Relaxed structures from a DFT study of interstitial Ru in Ru2Al3 (I4/mmm)

They can include metastable forms and reference structures, such as a clean host or a free molecule. Learned potentials proposed many of the starting structures, and made any amorphous part.

A periodic cell (Al75Ru51), relaxed in r2SCAN:
126
Lattice="-7.6927 -7.6927 -7.143 -7.6927 7.6927 -7.143 7.6927 -7.6927 -7.143" pbc="T T T"
Ru -9.189 -6.164 -19.917
Al -7.335 -7.693 -19.183
Al -3.087 -9.212 -17.061
Al -3.087 -6.175 -17.061
Al -9.479 -5.735 -17.057
Al -9.231 -3.055 -17.064
Al -6.163 -3.08 -17.061
Al -3.088 -3.082 -17.07
Al -6.184 -9.166 -17.022
Al -6.18 -6.222 -17.022
Ru -4.626 -7.694 -15.77
Ru -7.695 -4.633 -15.787
Ru -4.619 -4.617 -15.823
Ru -10.846 -4.534 -15.701
Ru -7.535 -7.7 -15.206
Al -3.068 -9.24 -14.29
Al -3.069 -6.146 -14.29
Al -12.286 -3.088 -14.301
Al -9.221 -3.059 -14.267
Al -6.148 -3.07 -14.284
Al -3.078 -3.075 -14.313
Al -9.329 -6.052 -14.24
Al -6.02 -6.005 -14.236
Ru -13.736 -1.629 -12.946
Ru -1.532 -10.773 -12.778
Ru 1.537 -10.772 -12.77
Ru -4.622 -7.693 -12.778
Ru -1.535 -7.693 -12.778
Ru 1.534 -7.694 -12.771
Ru -7.696 -4.609 -12.762
Ru -4.615 -4.609 -12.769
Ru -1.532 -4.612 -12.777
Ru 1.538 -4.616 -12.771
Ru -10.754 -1.539 -12.775
Ru -7.679 -1.533 -12.774
Ru -4.599 -1.523 -12.765
Ru -1.494 -1.525 -12.768
Ru -10.754 1.538 -12.775
Ru -7.679 1.532 -12.774
Ru -4.6 1.523 -12.766
Ru -10.782 -4.6 -12.736
Al -3.133 -3.129 -11.615
Al -12.294 -0.001 -11.572
Al 0.048 -12.335 -11.541
Al -3.073 -9.225 -11.523
Al 0.005 -9.231 -11.523
Al -6.161 -6.157 -11.49
Al -3.072 -6.161 -11.522
Al 0.005 -6.156 -11.523
Al -12.31 -3.067 -11.489
Al -9.229 -3.063 -11.501
Al -6.157 -3.068 -11.512
Al 0.05 -3.057 -11.542
Al -9.222 -0.001 -11.52
Al -6.142 0 -11.504
Al -3.039 0.001 -11.478
Ru -0.783 0.016 -10.198
Al -4.604 -7.693 -9.944
Al -1.529 -7.693 -9.92
Al 1.538 -7.694 -9.911
Al 4.602 -7.694 -9.908
Al -7.698 -4.606 -9.928
Al -4.629 -4.631 -9.934
Al -1.537 -4.637 -9.92
Al 1.531 -4.616 -9.918
Al 4.606 -4.613 -9.928
Al -1.765 -1.943 -9.909
Al -4.622 -1.557 -9.893
Al -7.686 -1.533 -9.908
Al -7.687 1.532 -9.908
Al -4.623 1.559 -9.892
Al -7.699 4.605 -9.928
Al -4.63 4.631 -9.933
Ru -3.071 -9.227 -8.676
Ru 0.002 -9.236 -8.658
Ru 3.066 -9.237 -8.653
Ru -6.156 -6.156 -8.711
Ru -3.071 -6.158 -8.676
Ru 0.002 -6.152 -8.658
Ru 3.067 -6.152 -8.654
Ru -9.239 -3.068 -8.671
Ru -6.16 -3.083 -8.659
Ru 3.075 -3.078 -8.681
Ru -9.231 -0.001 -8.659
Ru -9.24 3.067 -8.67
Ru -6.161 3.082 -8.658
Ru -3.148 -3.155 -8.566
Ru 0.003 -3.066 -8.64
Ru -6.149 0 -8.648
Ru -3.084 0.001 -8.609
Al -4.554 -7.693 -7.207
Al -7.716 -4.596 -7.176
Al -4.59 -4.603 -7.16
Al 4.615 -4.618 -7.174
Al -7.716 4.596 -7.175
Al -1.537 -7.693 -7.148
Al 1.546 -7.694 -7.143
Al 4.619 -7.694 -7.144
Al -1.53 -4.635 -7.125
Al 1.546 -4.626 -7.14
Al 1.676 -1.691 -7.093
Al -1.637 -1.644 -7.096
Al -7.69 -1.543 -7.147
Al -4.632 -1.543 -7.122
Al -7.69 1.542 -7.147
Al -4.633 1.54 -7.121
Ru -6.042 -6.064 -5.806
Ru -3.089 -3.094 -5.594
Ru -0.003 -3.085 -5.618
Ru 3.076 -3.083 -5.628
Ru -3.081 -0.001 -5.625
Ru -0.045 -0.001 -5.563
Al 4.555 -4.56 -4.481
Al -1.537 -4.631 -4.358
Al 1.535 -4.626 -4.369
Al -4.626 -1.541 -4.363
Al -4.625 1.538 -4.363
Al -4.618 -4.627 -4.347
Al -1.568 -1.563 -4.338
Al 1.531 -1.536 -4.347
Al -1.567 1.561 -4.338
Al -0.03 0 -2.822
Ru 1.536 -1.537 -1.567
Ru -1.554 -1.553 -1.52
Ru -1.554 1.552 -1.522
Al -0.02 0 -0.187

A periodic cell (Al75Ru51), relaxed in r2SCAN:
126
Lattice="-7.6927 -7.6927 -7.143 -7.6927 7.6927 -7.143 7.6927 -7.6927 -7.143" pbc="T T T"
Ru -6.146 -9.23 -19.929
Ru -6.16 -6.156 -19.89
Al -3.083 -12.27 -17.093
Al -6.149 -6.155 -17.081
Al -9.214 -3.106 -17.09
Al -6.146 -3.075 -17.07
Al -3.083 -3.067 -17.052
Al -6.137 -9.182 -17.03
Al -3.083 -6.139 -16.999
Al -3.083 -8.873 -16.532
Ru -4.61 -10.726 -15.8
Ru -7.683 -4.627 -15.834
Ru -4.622 -4.599 -15.796
Ru -4.713 -7.58 -15.624
Ru -1.454 -7.581 -15.624
Al -0.009 -12.309 -14.256
Al 0.014 -9.254 -14.252
Al -6.172 -6.129 -14.269
Al 0.006 -6.129 -14.269
Al -9.134 -3.174 -14.332
Al -6.142 -3.067 -14.304
Al -3.083 -3.075 -14.281
Al -0.025 -3.067 -14.304
Al -3.083 -6.092 -14.221
Al -3.083 -9.251 -14.098
Ru -10.776 -1.381 -13.366
Ru -7.62 -4.689 -12.866
Ru 1.453 -4.689 -12.866
Ru -1.531 -10.785 -12.764
Ru 1.542 -10.778 -12.758
Ru 1.527 -7.698 -12.77
Ru -4.618 -4.609 -12.752
Ru -1.549 -4.609 -12.752
Ru -7.714 -1.537 -12.786
Ru -4.625 -1.536 -12.771
Ru -1.541 -1.536 -12.771
Ru -10.776 1.529 -12.801
Ru -4.626 1.528 -12.775
Ru -1.541 1.528 -12.775
Ru -4.62 -7.695 -12.718
Ru -1.547 -7.695 -12.718
Ru -7.699 1.537 -12.747
Al -0.002 -12.318 -11.501
Al -3.083 -9.26 -11.463
Al 0.004 -9.236 -11.5
Al -9.218 -6.16 -11.536
Al -6.145 -6.167 -11.495
Al -0.022 -6.167 -11.495
Al -3.083 -6.142 -11.484
Al -8.826 -3.314 -11.517
Al 2.659 -3.314 -11.516
Al -6.139 -3.076 -11.508
Al -3.083 -3.067 -11.508
Al -0.028 -3.076 -11.508
Al -12.248 -0.027 -11.549
Al -9.305 -0.028 -11.549
Al -6.161 -0.008 -11.51
Al -3.083 0 -11.518
Al -0.005 -0.008 -11.51
Ru -10.777 -2.321 -11.23
Al -4.619 -7.7 -9.938
Al -1.547 -7.699 -9.938
Al 1.542 -7.695 -9.916
Al 4.609 -7.68 -9.924
Al -4.615 -4.61 -9.906
Al -1.551 -4.611 -9.906
Al -7.722 -1.489 -9.887
Al -4.621 -1.533 -9.905
Al -1.546 -1.533 -9.905
Al -7.71 1.537 -9.938
Al -4.622 1.529 -9.922
Al -1.544 1.529 -9.922
Al -7.713 4.618 -9.927
Al -4.645 4.587 -9.947
Al -7.645 -4.673 -9.809
Al 1.478 -4.673 -9.809
Ru -3.083 -9.276 -8.723
Ru 0.001 -9.234 -8.667
Ru 3.077 -9.217 -8.655
Ru -6.166 -6.154 -8.658
Ru -3.083 -6.16 -8.651
Ru 0 -6.154 -8.658
Ru 3.086 -6.138 -8.663
Ru -6.164 -3.07 -8.65
Ru -0.003 -3.07 -8.65
Ru -9.249 -3.033 -8.658
Ru -6.161 -0.001 -8.658
Ru -3.083 -0.004 -8.657
Ru -0.005 -0.001 -8.657
Ru -9.237 3.093 -8.653
Ru -6.177 3.065 -8.691
Ru -3.083 3.074 -8.66
Ru -3.083 -3.073 -8.65
Al -4.772 -7.556 -7.192
Al -1.394 -7.557 -7.193
Al -4.625 1.522 -7.164
Al -1.542 1.522 -7.164
Al -4.726 4.518 -7.188
Al 1.541 -7.685 -7.145
Al 4.609 -7.685 -7.142
Al 7.678 -7.685 -7.145
Al -4.63 -4.607 -7.138
Al -1.536 -4.607 -7.138
Al 1.535 -4.616 -7.113
Al 4.609 -4.612 -7.141
Al 1.512 -1.561 -7.109
Al -4.626 -1.535 -7.138
Al -1.541 -1.535 -7.138
Ru -3.083 3.071 -5.676
Ru -3.083 -3.076 -5.626
Ru -0.016 -3.085 -5.614
Ru 3.057 -3.092 -5.621
Ru -3.083 0.006 -5.637
Ru -0.001 -0.006 -5.626
Al -4.601 -4.625 -4.367
Al -1.565 -4.625 -4.368
Al 1.528 -4.625 -4.358
Al 4.609 -4.629 -4.377
Al -4.616 -1.532 -4.378
Al -1.55 -1.532 -4.378
Al 1.522 -1.544 -4.357
Al -4.641 1.532 -4.393
Al -0.016 -0.003 -2.773
Ru -1.551 -1.524 -1.512
Ru 1.525 -1.541 -1.523
Ru -1.56 1.555 -1.52

A periodic cell (Al75Ru51), relaxed in r2SCAN:
126
Lattice="-7.6927 -7.6927 -7.143 -7.6927 7.6927 -7.143 7.6927 -7.6927 -7.143" pbc="T T T"
Ru -6.121 -6.187 -19.942
Ru -9.214 -6.135 -19.883
Al -7.51 -4.798 -18.57
Al -3.09 -9.218 -17.087
Al -3.059 -6.138 -17.07
Al -3.078 -3.071 -17.054
Al -6.148 -6.159 -17.033
Al -12.324 -3.059 -17.028
Al -9.246 -3.062 -16.959
Al -6.152 -3.058 -17.046
Ru -4.685 -7.623 -15.892
Ru -4.585 -10.748 -15.779
Ru -7.689 -4.619 -15.79
Ru -4.62 -4.601 -15.807
Ru -1.992 -10.316 -14.287
Al -3.538 -8.768 -14.287
Al -6.171 -6.136 -14.287
Al -3.103 -6.082 -14.287
Al -9.239 -3.068 -14.287
Al -6.14 -3.07 -14.287
Al -3.081 -3.069 -14.287
Al -0.003 -3.075 -14.287
Al -12.3 -0.008 -14.287
Ru -4.585 -10.748 -12.795
Ru -1.56 -7.721 -12.795
Ru 1.544 -7.678 -12.766
Ru -7.689 -4.619 -12.785
Ru -4.62 -4.601 -12.768
Ru -1.54 -4.619 -12.776
Ru 1.527 -4.616 -12.773
Ru -10.785 -1.522 -12.793
Ru -7.682 -1.513 -12.792
Ru -4.613 -1.527 -12.777
Ru -1.542 -1.535 -12.774
Ru 1.527 -1.537 -12.777
Ru -4.629 1.534 -12.766
Ru -10.771 1.552 -12.777
Ru -7.692 1.551 -12.773
Ru 1.52 -10.786 -12.74
Ru -4.685 -7.623 -12.682
Ru -1.367 -10.941 -12.265
Al -9.245 -3.062 -11.616
Al -3.089 -9.217 -11.488
Al -6.148 -6.159 -11.542
Al -0.013 -6.158 -11.513
Al -3.059 -6.138 -11.505
Al -12.324 -3.059 -11.547
Al -6.152 -3.058 -11.529
Al -3.077 -3.071 -11.521
Al -0.008 -3.078 -11.524
Al -12.31 0.003 -11.514
Al -9.248 0.016 -11.547
Al -6.141 0.022 -11.533
Al -3.077 0.001 -11.512
Al 0.002 -0.005 -11.511
Al 0.058 -9.142 -11.439
Al -3.165 3.019 -11.438
Al -7.509 -4.798 -10.005
Al 4.527 -4.673 -9.993
Al -7.635 -1.45 -9.993
Al -4.618 -7.69 -9.918
Al -1.555 -7.676 -9.884
Al 1.551 -7.671 -9.898
Al 4.616 -7.692 -9.919
Al -4.61 -4.617 -9.921
Al -1.536 -4.607 -9.908
Al 1.543 -4.602 -9.919
Al 1.524 -1.556 -9.927
Al -4.616 -1.538 -9.919
Al -1.543 -1.537 -9.911
Al -7.706 1.535 -9.919
Al -4.636 1.526 -9.898
Al -1.556 1.537 -9.902
Al -7.701 4.614 -9.908
Ru -9.06 -3.248 -9.167
Ru 3.08 -9.22 -8.655
Ru 3.064 -6.159 -8.665
Ru -9.215 -6.135 -8.692
Ru -3.078 -6.141 -8.655
Ru 0.001 -6.142 -8.659
Ru -6.173 -3.093 -8.692
Ru -3.08 -3.072 -8.658
Ru 0.004 -3.074 -8.655
Ru -6.148 0.014 -8.665
Ru -3.087 -0.002 -8.655
Ru -0.014 0.005 -8.664
Ru -9.233 3.074 -8.655
Ru -6.165 3.077 -8.659
Ru -3.093 -9.215 -8.638
Ru 0.01 -9.206 -8.64
Ru -6.121 -6.187 -8.633
Ru -9.252 -0.029 -8.636
Ru -3.102 3.067 -8.64
Al -1.539 -7.666 -7.144
Al 1.54 -7.678 -7.144
Al 4.63 -7.691 -7.144
Al 7.673 -7.684 -7.144
Al 4.53 -4.819 -7.144
Al -7.635 -4.673 -7.144
Al -4.624 -4.595 -7.144
Al -1.539 -4.611 -7.144
Al 1.529 -4.62 -7.144
Al -4.616 -1.551 -7.144
Al -7.489 -1.452 -7.144
Al -1.546 -1.534 -7.144
Al 1.468 -1.512 -7.144
Al -7.688 1.549 -7.144
Al -4.629 1.538 -7.144
Al -1.545 1.525 -7.144
Al -4.642 4.617 -7.144
Ru -3.08 -3.072 -5.631
Ru 0.004 -3.075 -5.633
Ru -3.087 -0.002 -5.633
Ru -0.014 0.005 -5.625
Ru -3.102 3.067 -5.649
Al -4.61 -4.617 -4.368
Al -1.536 -4.607 -4.381
Al 1.543 -4.602 -4.37
Al 1.524 -1.556 -4.362
Al -4.616 -1.538 -4.369
Al -1.543 -1.537 -4.378
Al -4.637 1.526 -4.39
Al -1.556 1.537 -4.386
Al 0.002 -0.005 -2.778
Ru -1.542 -1.535 -1.515
Ru 1.526 -1.537 -1.512

A periodic cell (Al75Ru51), relaxed in r2SCAN:
126
Lattice="-7.6927 -7.6927 -7.143 -7.6927 7.6927 -7.143 7.6927 -7.6927 -7.143" pbc="T T T"
Ru -6.169 -9.185 -19.911
Al -7.695 -7.334 -19.184
Al -3.064 -12.32 -17.078
Al -5.752 -9.455 -17.053
Al -3.058 -9.228 -17.064
Al -3.078 -6.16 -17.062
Al -9.212 -3.086 -17.061
Al -6.175 -3.085 -17.062
Al -3.082 -3.086 -17.072
Al -9.165 -6.178 -17.023
Al -6.221 -6.183 -17.023
Ru -4.628 -7.688 -15.783
Ru -7.693 -4.624 -15.771
Ru -4.616 -4.616 -15.826
Ru -4.54 -10.839 -15.711
Ru -7.687 -7.533 -15.207
Al -3.092 -12.281 -14.305
Al -3.06 -9.221 -14.269
Al -3.068 -6.145 -14.284
Al -9.241 -3.067 -14.29
Al -6.147 -3.067 -14.291
Al -3.077 -3.077 -14.318
Al -6.051 -9.328 -14.24
Al -6.003 -6.015 -14.237
Ru -1.63 -13.733 -12.95
Ru -1.54 -10.753 -12.776
Ru 1.538 -10.753 -12.776
Ru -4.61 -7.694 -12.762
Ru -1.533 -7.678 -12.774
Ru 1.531 -7.677 -12.775
Ru -7.694 -4.62 -12.779
Ru -4.612 -4.615 -12.772
Ru -1.525 -4.599 -12.767
Ru 1.522 -4.597 -12.765
Ru -10.775 -1.53 -12.778
Ru -7.694 -1.533 -12.779
Ru -4.614 -1.53 -12.779
Ru -1.53 -1.495 -12.775
Ru -10.771 1.539 -12.772
Ru -7.693 1.535 -12.772
Ru -4.615 1.538 -12.771
Ru -4.6 -10.781 -12.738
Al 0 -12.293 -11.573
Al -3.135 -3.136 -11.625
Al -3.067 -12.309 -11.491
Al -3.064 -9.229 -11.502
Al -0.001 -9.221 -11.521
Al -6.159 -6.161 -11.491
Al -3.069 -6.156 -11.513
Al -0.002 -6.141 -11.505
Al -9.226 -3.071 -11.523
Al -6.162 -3.071 -11.524
Al -0.003 -3.037 -11.479
Al -9.231 0.006 -11.524
Al -6.156 0.007 -11.524
Al -3.052 0.049 -11.542
Al -12.331 0.052 -11.543
Ru -0.02 -0.781 -10.2
Al -4.606 -7.698 -9.929
Al -1.534 -7.686 -9.909
Al 1.531 -7.685 -9.909
Al 4.604 -7.697 -9.929
Al -7.694 -4.602 -9.945
Al -4.633 -4.628 -9.934
Al -1.56 -4.622 -9.893
Al 1.555 -4.62 -9.894
Al -1.959 -1.786 -9.915
Al -7.694 -1.528 -9.921
Al -4.64 -1.537 -9.922
Al -7.693 1.539 -9.912
Al -4.614 1.531 -9.919
Al -7.693 4.603 -9.909
Al -4.612 4.606 -9.928
Ru -3.069 -9.239 -8.671
Ru -0.001 -9.229 -8.66
Ru 3.066 -9.238 -8.672
Ru -6.158 -6.156 -8.711
Ru -3.084 -6.16 -8.659
Ru 3.081 -6.158 -8.66
Ru -9.229 -3.069 -8.677
Ru -6.16 -3.07 -8.677
Ru -9.235 0.003 -8.659
Ru -6.151 0.003 -8.659
Ru -9.236 3.068 -8.655
Ru -6.15 3.067 -8.654
Ru -3.077 3.075 -8.681
Ru -0.001 -6.147 -8.649
Ru -3.16 -3.152 -8.559
Ru -0.003 -3.083 -8.61
Ru -3.061 -0.001 -8.646
Al -4.598 -7.715 -7.177
Al 4.594 -7.714 -7.178
Al -7.694 -4.553 -7.208
Al -4.607 -4.592 -7.159
Al -4.62 4.617 -7.171
Al -1.544 -7.689 -7.148
Al 1.541 -7.688 -7.148
Al -1.542 -4.632 -7.122
Al 1.541 -4.631 -7.123
Al -1.642 -1.635 -7.098
Al -7.694 -1.536 -7.149
Al -4.635 -1.527 -7.125
Al -7.693 1.547 -7.144
Al -4.625 1.547 -7.142
Al -1.689 1.674 -7.093
Al -7.693 4.62 -7.145
Ru -6.065 -6.042 -5.804
Ru -3.094 -3.087 -5.594
Ru 0 -3.08 -5.626
Ru -3.086 -0.001 -5.62
Ru -0.001 -0.044 -5.564
Ru -3.085 3.079 -5.627
Al -4.565 4.562 -4.472
Al -1.54 -4.623 -4.364
Al 1.539 -4.624 -4.364
Al -4.631 -1.535 -4.359
Al -4.627 1.538 -4.37
Al -4.628 -4.616 -4.347
Al -1.563 -1.566 -4.339
Al 1.561 -1.566 -4.339
Al -1.537 1.533 -4.348
Al -0.001 -0.028 -2.823
Ru -1.538 1.538 -1.569
Ru -1.553 -1.553 -1.523
Ru 1.551 -1.553 -1.521
Al -0.002 -0.018 -0.188

A periodic cell (Al75Ru51), relaxed in r2SCAN:
126
Lattice="-7.6927 -7.6927 -7.143 -7.6927 7.6927 -7.143 7.6927 -7.6927 -7.143" pbc="T T T"
Ru -6.14 -6.138 -19.934
Al -3.072 -9.207 -17.069
Al -3.092 -6.161 -17.061
Al -6.076 -6.091 -17.135
Al -9.243 -3.066 -17.063
Al -6.165 -3.072 -17.061
Al -3.1 -3.093 -17.04
Ru -4.655 -7.708 -15.778
Ru -7.72 -4.628 -15.834
Ru -4.613 -4.604 -15.807
Al -0.004 -12.288 -14.287
Al -3.015 -9.252 -14.287
Al -0.003 -9.229 -14.287
Al -0.009 -6.152 -14.287
Al -3.077 -6.143 -14.286
Al -6.079 -5.946 -14.286
Al -9.222 -3.08 -14.287
Al -6.178 -3.072 -14.287
Al -3.089 -3.085 -14.287
Al -0.01 -3.097 -14.287
Ru -1.535 -10.768 -12.767
Ru 1.539 -10.761 -12.776
Ru -4.655 -7.708 -12.795
Ru -1.553 -7.689 -12.776
Ru 1.531 -7.691 -12.773
Ru -4.612 -4.604 -12.765
Ru -1.549 -4.621 -12.772
Ru 1.529 -4.622 -12.776
Ru -1.559 -1.557 -12.791
Ru -10.768 -1.534 -12.777
Ru -7.699 -1.535 -12.773
Ru -4.628 -1.543 -12.776
Ru 1.544 -1.548 -12.793
Ru -10.769 1.545 -12.772
Ru -7.701 1.549 -12.776
Ru -4.622 1.53 -12.767
Ru -1.553 1.548 -12.785
Ru -7.719 -4.628 -12.739
Al 0.004 -0.008 -11.615
Al 0.008 -12.301 -11.529
Al -3.072 -9.207 -11.504
Al -0.005 -9.226 -11.52
Al -3.092 -6.161 -11.512
Al -0.012 -6.156 -11.523
Al -9.244 -3.066 -11.51
Al -6.165 -3.072 -11.512
Al -3.1 -3.092 -11.532
Al 0.007 -3.086 -11.546
Al -12.303 -0.011 -11.547
Al -9.234 0.008 -11.523
Al -6.164 0.001 -11.52
Al -3.089 -0.012 -11.529
Al -6.077 -6.091 -11.438
Al -1.607 -1.62 -9.993
Al -1.732 1.727 -10.005
Al -4.61 -7.704 -9.884
Al -1.54 -7.685 -9.907
Al 1.529 -7.692 -9.91
Al 4.603 -7.704 -9.902
Al -7.685 -4.608 -9.902
Al -4.605 -4.597 -9.898
Al -1.535 -4.605 -9.918
Al 1.51 -4.625 -9.926
Al 4.6 -4.604 -9.889
Al -7.698 -1.533 -9.911
Al -4.626 -1.533 -9.919
Al 1.541 -1.545 -9.943
Al -7.705 1.536 -9.908
Al -4.631 1.546 -9.921
Al -7.686 4.606 -9.884
Al -4.624 4.619 -9.917
Ru -0.182 0.178 -9.165
Ru -3.075 -9.226 -8.655
Ru -0.006 -9.228 -8.657
Ru 3.064 -9.236 -8.654
Ru 3.071 -6.162 -8.663
Ru -3.076 -6.147 -8.659
Ru -0.008 -6.144 -8.655
Ru -9.228 -3.075 -8.663
Ru -6.154 -3.069 -8.655
Ru -3.093 -3.085 -8.665
Ru 3.136 -3.14 -8.749
Ru -9.246 0.004 -8.654
Ru -6.162 0.002 -8.658
Ru -3.069 0.023 -8.692
Ru -9.242 3.072 -8.658
Ru -6.163 3.071 -8.655
Ru -6.14 -6.138 -8.64
Ru 0.011 -3.041 -8.636
Ru -3.121 3.116 -8.633
Al -4.6 -7.687 -7.144
Al -1.545 -7.688 -7.144
Al 1.532 -7.694 -7.144
Al 4.591 -7.693 -7.144
Al 1.555 -4.681 -7.144
Al -4.613 -4.608 -7.144
Al -1.553 -4.619 -7.144
Al 4.622 -4.627 -7.144
Al 1.992 -1.993 -7.143
Al -1.753 -1.618 -7.144
Al -4.625 -1.519 -7.144
Ru 0.442 -0.449 -7.143
Al -4.618 1.525 -7.144
Al -1.607 1.602 -7.144
Al -4.635 4.63 -7.144
Al -7.695 7.69 -7.143
Ru 0.011 -3.041 -5.652
Ru -3.121 3.116 -5.655
Ru -3.094 -3.085 -5.623
Ru -3.069 0.022 -5.597
Ru 3.136 -3.141 -5.538
Ru -0.183 0.176 -5.121
Al -4.605 -4.597 -4.39
Al -1.536 -4.605 -4.369
Al 1.51 -4.625 -4.361
Al 4.6 -4.604 -4.399
Al -4.626 -1.532 -4.369
Al -4.632 1.547 -4.368
Al -4.624 4.62 -4.37
Al -1.609 -1.622 -4.295
Al 1.541 -1.545 -4.344
Al -1.732 1.727 -4.283
Al 0.004 -0.009 -2.672
Ru -1.559 -1.558 -1.496
Ru 1.544 -1.549 -1.495
Ru -1.552 1.548 -1.504
